Relaxed point defects in BiInO3 (Pna21)

Each is one defect in a periodic cell, named by the atoms that it adds and removes. Nearby atoms may have rearranged, and its site needn't be the most stable one. Unless it was free, the lattice is the bulk crystal's, which may come from another functional.

In in place of one O atom (Bi16In17O47, charge -2, atomic moments summing to 0.8 μB), loosely relaxed in r2SCAN:
80
Lattice="0 -11.2503 0 5.9649 -5.6251 8.4347 -5.9649 -5.6251 8.4347" pbc="T T T"
O 0.908 -4.756 1.94
In -0.022 -2.808 1.86
In -0.001 -8.072 2.006
In 0.678 -10.511 2.411
O -2.675 -6.336 3.885
O 0.139 -13.701 3.953
O -2.629 -11.879 4.026
O 0.406 -7.465 4.061
Bi 2.676 -8.402 4.201
Bi 2.555 -2.808 4.175
Bi -0.334 -5.435 4.301
Bi -0.302 -11.448 4.684
O 1.382 -9.985 5.444
O -1.662 -9.572 5.533
O 1.21 -4.507 5.598
O -1.837 -3.874 5.582
In -3.008 -5.668 6.029
O 1.895 -13.075 6.091
In 3.03 -11.238 6.12
In 0.074 -8.338 6.127
In 3.016 -5.596 6.07
In -0.058 -14.044 6.219
O -4.02 -13.201 6.212
In -2.989 -11.277 6.182
O -3.939 -7.595 6.176
O 2.091 -7.492 6.245
O -0.989 -6.467 6.209
O -1.467 -12.556 7.071
O -3.313 -16.369 8.042
O 5.604 -14.791 7.952
O 2.783 -16.26 8.133
O 2.719 -10.654 8.14
O -3.315 -10.461 8.136
O 5.622 -9.034 8.082
O -0.271 -14.795 8.199
O -0.147 -9.009 8.154
Bi -5.582 -5.66 8.16
Bi -2.665 -14.078 8.3
Bi -5.603 -11.164 8.347
Bi 3.379 -14.115 8.405
Bi -2.592 -8.388 8.367
Bi 0.474 -5.638 8.441
Bi 0.339 -11.263 8.502
Bi 3.306 -8.439 8.455
O -4.171 -12.788 9.454
O 4.713 -12.302 9.54
O 1.699 -12.919 9.58
O -4.174 -7.526 9.593
O 4.679 -6.8 9.567
O -1.128 -6.686 9.667
O 1.808 -7.312 9.752
O -1.106 -12.211 9.929
In -2.834 -16.928 10.298
In 0.01 -14.093 10.299
In 2.986 -11.273 10.307
In -2.992 -11.18 10.267
In 0.031 -8.42 10.307
In 3.076 -16.869 10.383
O 1.041 -15.996 10.402
O 3.776 -14.858 10.379
O 1.023 -10.323 10.431
O 3.941 -9.365 10.393
O -1.964 -9.293 10.355
O -1.938 -14.941 10.486
O 0.329 -19.054 12.346
O 0.376 -13.44 12.332
O -2.73 -11.761 12.308
O -2.54 -17.652 12.415
Bi -0.388 -11.314 12.461
Bi -0.337 -16.885 12.644
Bi 2.629 -19.69 12.673
Bi 2.673 -14.118 12.661
O 1.239 -10.164 13.748
O -1.686 -15.21 13.796
O -1.822 -9.498 13.79
O 1.262 -15.79 13.906
In -0.049 -19.723 14.436
In 0.008 -14.064 14.497
O -0.997 -12.18 14.464
O -0.936 -17.758 14.624

In in place of one Bi atom (Bi15In17O48, charge -2), loosely relaxed in r2SCAN:
80
Lattice="0 -11.2503 0 5.9649 -5.6251 8.4347 -5.9649 -5.6251 8.4347" pbc="T T T"
In 0.031 -8.492 1.847
In 0.008 -2.764 1.835
O 0.965 -4.732 1.938
O 1.04 -10.286 2.259
O 0.257 -13.426 3.91
O -2.722 -11.85 3.917
O 0.271 -7.788 3.908
O -2.719 -6.263 3.917
Bi 2.59 -13.968 4.085
Bi -0.333 -11.221 4.188
Bi 2.584 -8.449 4.209
Bi -0.402 -5.64 4.221
O -1.737 -9.546 5.407
O 1.186 -4.526 5.415
O -1.77 -3.923 5.45
O 1.22 -10.133 5.469
In 0.008 -14.055 6.069
O 1.998 -13.141 6.114
In -2.972 -11.23 6.101
In 2.984 -11.249 6.105
In -0.025 -8.424 6.104
O -3.925 -7.568 6.117
In -3.054 -5.621 6.147
In 2.941 -5.589 6.053
O -3.963 -13.151 6.161
O -0.988 -12.155 6.183
O 1.972 -7.513 6.152
O -1.013 -6.527 6.155
O 2.659 -16.243 8.104
O 5.622 -14.66 8.108
O -0.237 -14.65 8.127
O 2.713 -10.651 8.136
O -3.261 -10.615 8.146
O -0.311 -9.053 8.135
O 5.685 -9.097 8.138
O -3.035 -16.201 8.16
In -5.735 -5.653 8.278
Bi 0.332 -16.839 8.438
Bi -2.553 -14.081 8.407
Bi 3.37 -14.093 8.418
Bi -5.598 -11.265 8.447
Bi 0.377 -11.227 8.443
Bi -2.621 -8.439 8.55
Bi 3.36 -8.435 8.455
O -4.217 -12.968 9.612
O 1.728 -7.313 9.614
O 4.636 -6.805 9.629
O 1.747 -12.938 9.656
O 4.74 -12.384 9.654
O -1.192 -12.332 9.673
O -1.236 -6.739 9.685
O -3.995 -7.548 10.081
In 2.981 -16.884 10.304
In -3.054 -16.835 10.281
In 0.019 -14.042 10.328
In -2.992 -11.286 10.297
In 2.997 -11.27 10.312
In 0.028 -8.419 10.326
O 0.977 -15.968 10.37
O 3.959 -14.978 10.352
O -1.977 -14.929 10.393
O 1.015 -10.316 10.364
O -1.918 -9.421 10.402
O 3.968 -9.364 10.376
O 0.299 -19.033 12.35
O -2.734 -11.897 12.312
O -2.673 -17.472 12.352
O 0.292 -13.443 12.36
Bi 2.612 -14.054 12.637
Bi -0.417 -11.252 12.617
Bi 2.624 -19.664 12.669
Bi -0.37 -16.867 12.669
O 1.244 -10.112 13.776
O -1.734 -9.571 13.785
O 1.234 -15.757 13.891
O -1.738 -15.179 13.879
In -0.012 -19.717 14.523
O -1.053 -12.171 14.514
O -0.974 -17.788 14.586
In 0.011 -14.03 14.563

In in place of one Bi atom (Bi15In17O48, charge -1, atomic moments summing to 0.8 μB), loosely relaxed in r2SCAN:
80
Lattice="0 -11.2503 0 5.9649 -5.6251 8.4347 -5.9649 -5.6251 8.4347" pbc="T T T"
In 0.028 -8.461 1.882
O 0.978 -4.731 1.939
In 0.014 -2.792 1.856
O 0.982 -10.346 2.092
O 0.27 -13.431 3.905
O -2.696 -11.856 3.908
O 0.28 -7.791 3.926
O -2.704 -6.263 3.914
Bi 2.608 -14.038 4.206
Bi -0.352 -11.25 4.206
Bi 2.611 -8.424 4.225
Bi -0.394 -5.637 4.232
O 1.244 -10.125 5.43
O -1.739 -9.544 5.417
O 1.225 -4.508 5.428
O -1.766 -3.933 5.445
In -0.013 -14.064 6.09
O 1.995 -13.145 6.138
In -2.972 -11.235 6.094
In 2.987 -11.24 6.099
In -0.008 -8.437 6.104
O -3.938 -7.554 6.143
In -3.037 -5.616 6.132
In 2.98 -5.607 6.091
O -3.962 -13.149 6.154
O -0.978 -12.153 6.167
O 1.999 -7.515 6.156
O -1 -6.526 6.169
O 2.684 -16.24 8.129
O -0.273 -14.692 8.127
O 5.668 -14.692 8.135
O -3.267 -10.614 8.133
O 2.707 -10.646 8.135
O -0.26 -9.065 8.134
O 5.667 -9.114 8.132
O -3.314 -16.212 8.155
Bi 0.365 -16.853 8.443
Bi -2.613 -14.085 8.43
Bi 3.379 -14.082 8.439
Bi -5.597 -11.256 8.441
Bi 0.38 -11.231 8.438
Bi 3.36 -8.447 8.449
In -5.638 -16.832 8.498
Bi -2.623 -8.433 8.459
O 1.747 -7.322 9.642
O 4.709 -6.771 9.595
O -1.25 -6.729 9.641
O -4.199 -12.969 9.651
O 1.75 -12.95 9.651
O 4.74 -12.378 9.651
O -1.219 -12.349 9.652
O -4.17 -7.381 9.704
In -3.024 -16.87 10.315
In 3 -16.89 10.304
In 0.007 -14.05 10.311
In -2.975 -11.258 10.305
In 2.992 -11.268 10.313
In 0.005 -8.42 10.31
O 0.98 -15.969 10.377
O -1.993 -14.966 10.37
O 3.964 -14.971 10.375
O 0.989 -10.335 10.377
O -1.984 -9.351 10.379
O 3.963 -9.353 10.377
O 0.292 -19.048 12.345
O 0.285 -13.432 12.349
O -2.703 -11.877 12.338
O -2.683 -17.507 12.353
Bi 2.617 -14.058 12.644
Bi -0.383 -11.269 12.63
Bi 2.615 -19.674 12.656
Bi -0.361 -16.882 12.663
O 1.255 -10.106 13.779
O -1.752 -9.543 13.841
O 1.237 -15.758 13.874
O -1.741 -15.169 13.867
In 0.001 -19.719 14.545
O -0.975 -17.788 14.592
In 0.007 -14.043 14.558
O -0.984 -12.141 14.562
